Relaxed structures from a DFT study of the bcc Mo(110) / Al4-terminated Pnma Al3Ni(011) junction

They can include metastable forms and reference structures, such as a clean host or a free molecule. Learned potentials proposed many of the starting structures, and made any amorphous part.

The stack (36 Al, 40 Mo and 12 Ni atoms), relaxed in r2SCAN under constraints:
88
Lattice="6.4427 0 0 0 8.8184 0 0 0 36" pbc="T T F"
Mo 1.611 0 6.5
Mo 4.832 0 6.5
Mo 0 2.205 6.5
Mo 3.221 2.205 6.5
Mo 1.611 4.409 6.5
Mo 4.832 4.409 6.5
Mo 0 6.614 6.5
Mo 3.221 6.614 6.5
Mo 0 0 8.722
Mo 3.221 0 8.722
Mo 1.611 2.205 8.722
Mo 4.832 2.205 8.722
Mo 0 4.409 8.722
Mo 3.221 4.409 8.722
Mo 1.611 6.614 8.722
Mo 4.832 6.614 8.722
Mo 1.609 0 10.944
Mo 0.008 2.205 10.945
Mo 3.227 2.206 10.945
Mo 1.612 4.409 10.944
Mo 3.214 6.614 10.944
Mo 6.436 6.615 10.945
Mo 4.834 0.001 10.955
Mo 4.83 4.411 10.956
Mo 0 0.003 13.17
Mo 1.618 2.204 13.154
Mo 4.844 2.203 13.185
Mo 3.221 4.414 13.171
Mo 6.421 4.405 13.158
Mo 1.603 6.613 13.154
Mo 4.819 6.613 13.185
Mo 3.243 8.815 13.155
Mo 3.265 2.17 15.331
Mo 1.641 4.4 15.336
Mo 6.402 6.58 15.333
Mo 1.579 8.807 15.336
Mo 0.13 2.242 15.355
Mo 3.091 6.654 15.355
Mo 4.762 4.401 15.474
Mo 4.901 8.813 15.474
Al 5.026 2.209 17.383
Al 4.638 6.618 17.382
Al 3.153 0.257 17.47
Al 0.067 4.666 17.469
Ni 0.709 0.893 17.681
Al 2.135 2.857 17.737
Ni 2.51 5.302 17.682
Al 1.083 7.267 17.742
Al 4.224 4.272 18.992
Al 5.438 8.681 18.994
Ni 3.954 1.845 19.424
Ni 5.708 6.253 19.425
Al 1.937 0.434 19.796
Al 6.372 2.366 19.809
Al 1.282 4.842 19.795
Al 3.288 6.775 19.809
Al 3.176 3.088 21.307
Al 0.041 7.498 21.308
Al 4.267 0.486 21.382
Al 5.391 4.894 21.382
Ni 0.849 3.464 21.799
Ni 2.368 7.873 21.8
Al 1.088 1.078 22.262
Al 2.129 5.488 22.262
Al 5.34 2.482 22.95
Al 4.321 6.891 22.95
Ni 5.601 0.084 23.386
Ni 4.06 4.494 23.386
Al 2.12 3.058 23.833
Al 1.098 7.468 23.833
Al 3.26 0.454 23.954
Al 6.4 4.863 23.954
Al 0.039 1.325 25.275
Al 3.179 5.734 25.275
Al 4.319 3.129 25.396
Al 5.342 7.539 25.396
Ni 2.379 1.694 25.842
Ni 0.839 6.103 25.842
Al 1.099 3.706 26.279
Al 2.119 8.115 26.279
Al 4.321 0.705 26.967
Al 5.34 5.114 26.967
Ni 5.601 2.717 27.403
Ni 4.06 7.126 27.403
Al 1.098 1.282 27.85
Al 2.12 5.691 27.85
Al 3.26 3.086 27.971
Al 6.4 7.495 27.971

The stack (39 Al, 40 Mo and 13 Ni atoms), relaxed in r2SCAN under constraints:
92
Lattice="6.4427 0 0 0 8.8184 0 0 0 36" pbc="T T F"
Mo 1.611 0 6.5
Mo 4.832 0 6.5
Mo 0 2.205 6.5
Mo 3.221 2.205 6.5
Mo 1.611 4.409 6.5
Mo 4.832 4.409 6.5
Mo 0 6.614 6.5
Mo 3.221 6.614 6.5
Mo 0 0 8.722
Mo 3.221 0 8.722
Mo 1.611 2.205 8.722
Mo 4.832 2.205 8.722
Mo 0 4.409 8.722
Mo 3.221 4.409 8.722
Mo 1.611 6.614 8.722
Mo 4.832 6.614 8.722
Mo 4.833 0.001 10.947
Mo 0 2.204 10.948
Mo 0 6.612 10.949
Mo 3.223 6.608 10.948
Mo 1.611 0.002 10.953
Mo 3.22 2.21 10.951
Mo 1.61 4.405 10.954
Mo 4.832 4.406 10.95
Mo 3.218 0.004 13.146
Mo 6.437 0.004 13.16
Mo 1.62 2.22 13.178
Mo 4.828 2.214 13.177
Mo 0.012 4.399 13.171
Mo 3.225 4.404 13.183
Mo 1.605 6.594 13.159
Mo 4.841 6.605 13.162
Mo 4.83 0.007 15.333
Mo 3.251 6.616 15.327
Mo 1.614 8.815 15.294
Mo 0.002 2.222 15.427
Mo 3.241 2.213 15.396
Mo 1.638 4.411 15.43
Mo 4.82 4.396 15.382
Mo 6.404 6.582 15.386
Al 0.005 8.66 17.345
Al 3.13 0.142 17.418
Al 1.754 6.56 17.376
Al 1.602 2.474 17.54
Ni 3.471 4.364 17.606
Al 6.323 4.628 17.582
Al 4.573 6.604 17.647
Al 4.953 2.221 17.657
Ni 0.173 6.872 19.136
Ni 3.118 1.768 19.19
Al 1.968 5.022 19.458
Al 0.981 0.598 19.637
Al 4.687 8.41 19.686
Al 4.395 3.779 19.847
Ni 4.064 6.115 20.29
Ni 5.427 1.72 20.435
Al 1.048 2.992 20.826
Al 2 7.36 20.86
Al 6.216 5.543 21.131
Al 3.285 1.221 21.394
Al 6.324 0.388 22.302
Al 3.075 4.809 22.261
Al 4.186 7.396 22.417
Al 5.263 3.034 22.46
Ni 0.746 4.384 22.957
Ni 2.203 8.751 22.982
Al 1.942 2.388 23.41
Al 0.98 6.772 23.367
Al 4.182 0.998 24.044
Al 5.202 5.407 24.044
Ni 3.922 3.395 24.48
Ni 5.463 7.805 24.48
Al 0.96 0.421 24.927
Al 1.982 4.831 24.927
Al 6.262 3.026 25.048
Al 3.122 7.435 25.048
Al 3.041 2.155 26.368
Al 6.343 6.564 26.368
Al 5.203 0.35 26.489
Al 4.181 4.76 26.489
Ni 0.7 1.786 26.936
Ni 2.241 6.195 26.936
Al 0.961 4.183 27.372
Al 1.981 8.592 27.372
Al 5.202 2.775 28.061
Al 4.182 7.184 28.061
Ni 3.922 0.763 28.497
Ni 5.463 5.172 28.497
Al 1.982 2.198 28.944
Al 0.96 6.607 28.944
Al 6.262 0.394 29.065
Al 3.122 4.803 29.065

The stack (39 Al, 40 Mo and 13 Ni atoms), relaxed in r2SCAN under constraints:
92
Lattice="6.4427 0 0 0 8.8184 0 0 0 36" pbc="T T F"
Mo 1.611 0 6.5
Mo 4.832 0 6.5
Mo 0 2.205 6.5
Mo 3.221 2.205 6.5
Mo 1.611 4.409 6.5
Mo 4.832 4.409 6.5
Mo 0 6.614 6.5
Mo 3.221 6.614 6.5
Mo 0 0 8.722
Mo 3.221 0 8.722
Mo 1.611 2.205 8.722
Mo 4.832 2.205 8.722
Mo 0 4.409 8.722
Mo 3.221 4.409 8.722
Mo 1.611 6.614 8.722
Mo 4.832 6.614 8.722
Mo 3.222 2.205 10.949
Mo 4.832 4.409 10.948
Mo 3.221 6.616 10.95
Mo 6.442 6.62 10.949
Mo 1.612 0.004 10.955
Mo 4.833 0.003 10.951
Mo 0.002 2.2 10.953
Mo 1.61 4.407 10.954
Mo 0.004 4.405 13.148
Mo 3.209 0.01 13.173
Mo 6.439 0.006 13.184
Mo 1.601 2.19 13.179
Mo 4.836 2.196 13.179
Mo 3.228 4.406 13.161
Mo 1.617 6.633 13.16
Mo 4.824 6.623 13.163
Mo 1.609 4.412 15.298
Mo 4.836 4.402 15.334
Mo 6.413 6.611 15.33
Mo 4.845 0.012 15.385
Mo 3.223 2.187 15.426
Mo 6.425 2.195 15.397
Mo 3.263 6.643 15.389
Mo 1.586 8.813 15.431
Al 3.219 4.555 17.349
Al 0.089 4.255 17.421
Al 1.472 6.65 17.376
Al 1.623 1.929 17.54
Ni 6.204 0.037 17.603
Al 3.337 8.588 17.588
Al 4.712 2.171 17.658
Al 5.093 6.614 17.661
Ni 3.046 6.332 19.146
Ni 0.1 2.623 19.19
Al 1.246 8.173 19.47
Al 2.244 3.785 19.641
Al 4.975 4.791 19.689
Al 5.267 0.603 19.845
Ni 5.594 7.083 20.306
Ni 4.235 2.662 20.443
Al 2.169 1.392 20.833
Al 1.216 5.838 20.869
Al 3.442 7.661 21.141
Al 6.378 3.16 21.4
Al 3.333 3.991 22.311
Al 0.141 8.39 22.269
Al 5.47 5.802 22.425
Al 4.398 1.348 22.466
Ni 2.471 0 22.967
Ni 1.011 4.451 22.992
Al 1.273 1.995 23.417
Al 2.236 6.429 23.375
Al 5.476 3.386 24.052
Al 4.456 7.795 24.052
Ni 5.737 0.989 24.488
Ni 4.196 5.398 24.488
Al 2.256 3.963 24.935
Al 1.234 8.372 24.935
Al 3.396 1.358 25.056
Al 0.094 5.767 25.056
Al 0.175 2.229 26.376
Al 3.315 6.639 26.376
Al 4.455 4.034 26.497
Al 5.477 8.443 26.497
Ni 2.515 2.599 26.944
Ni 0.974 7.008 26.944
Al 2.255 0.201 27.38
Al 1.235 4.611 27.38
Al 4.456 1.609 28.069
Al 5.476 6.019 28.069
Ni 5.737 3.621 28.505
Ni 4.196 8.03 28.505
Al 1.234 2.186 28.952
Al 2.256 6.595 28.952
Al 3.396 3.991 29.073
Al 0.094 8.4 29.073

One of the parted halves (40 Mo atoms), relaxed in r2SCAN with the first 16 atoms held:
40
Lattice="6.4427 0 0 0 8.8184 0 0 0 36" pbc="T T F"
Mo 1.611 0 6.5
Mo 4.832 0 6.5
Mo 0 2.205 6.5
Mo 3.221 2.205 6.5
Mo 1.611 4.409 6.5
Mo 4.832 4.409 6.5
Mo 0 6.614 6.5
Mo 3.221 6.614 6.5
Mo 0 0 8.722
Mo 3.221 0 8.722
Mo 1.611 2.205 8.722
Mo 4.832 2.205 8.722
Mo 0 4.409 8.722
Mo 3.221 4.409 8.722
Mo 1.611 6.614 8.722
Mo 4.832 6.614 8.722
Mo 1.611 0 10.947
Mo 4.832 0 10.947
Mo 0 2.205 10.947
Mo 3.221 2.204 10.947
Mo 1.61 4.409 10.947
Mo 4.832 4.409 10.947
Mo 0 6.614 10.947
Mo 3.221 6.614 10.947
Mo 0 0 13.183
Mo 3.222 0 13.182
Mo 1.61 2.205 13.182
Mo 4.831 2.205 13.182
Mo 0 4.409 13.182
Mo 3.222 4.409 13.182
Mo 1.61 6.614 13.182
Mo 4.831 6.614 13.183
Mo 1.611 0 15.295
Mo 4.833 0 15.296
Mo 3.22 2.204 15.296
Mo 6.441 2.205 15.297
Mo 1.612 4.409 15.296
Mo 4.833 4.409 15.297
Mo 3.219 6.614 15.295
Mo 6.441 6.614 15.296

One of the parted halves (36 Al and 12 Ni atoms), relaxed in r2SCAN with the first 24 atoms held:
48
Lattice="6.4427 0 0 0 8.8184 0 0 0 36" pbc="T T F"
Al 5.34 2.482 22.95
Al 4.321 6.891 22.95
Ni 5.601 0.084 23.386
Ni 4.06 4.494 23.386
Al 2.12 3.058 23.833
Al 1.098 7.468 23.833
Al 3.26 0.454 23.954
Al 6.4 4.863 23.954
Al 0.039 1.325 25.275
Al 3.179 5.734 25.275
Al 4.319 3.129 25.396
Al 5.342 7.539 25.396
Ni 2.379 1.694 25.842
Ni 0.839 6.103 25.842
Al 1.099 3.706 26.279
Al 2.119 8.115 26.279
Al 4.321 0.705 26.967
Al 5.34 5.114 26.967
Ni 5.601 2.717 27.403
Ni 4.06 7.126 27.403
Al 1.098 1.282 27.85
Al 2.12 5.691 27.85
Al 3.26 3.086 27.971
Al 6.4 7.495 27.971
Al 3.22 0.544 17.299
Al 0.014 4.947 17.31
Al 5.605 2.337 17.383
Al 4.064 6.752 17.392
Al 2.041 2.988 17.93
Al 1.191 7.396 17.939
Ni 0.971 0.926 17.977
Ni 2.262 5.335 17.979
Al 4.285 4.284 18.804
Al 5.388 8.696 18.806
Ni 4.051 1.909 19.327
Ni 5.614 6.322 19.328
Al 2.16 0.464 19.892
Al 1.063 4.872 19.891
Al 6.402 2.24 19.965
Al 3.264 6.647 19.971
Al 3.158 3.116 21.224
Al 0.063 7.52 21.228
Al 4.368 0.495 21.332
Al 5.296 4.904 21.333
Ni 0.827 3.494 21.841
Ni 2.393 7.904 21.841
Al 1.094 1.083 22.303
Al 2.121 5.493 22.307
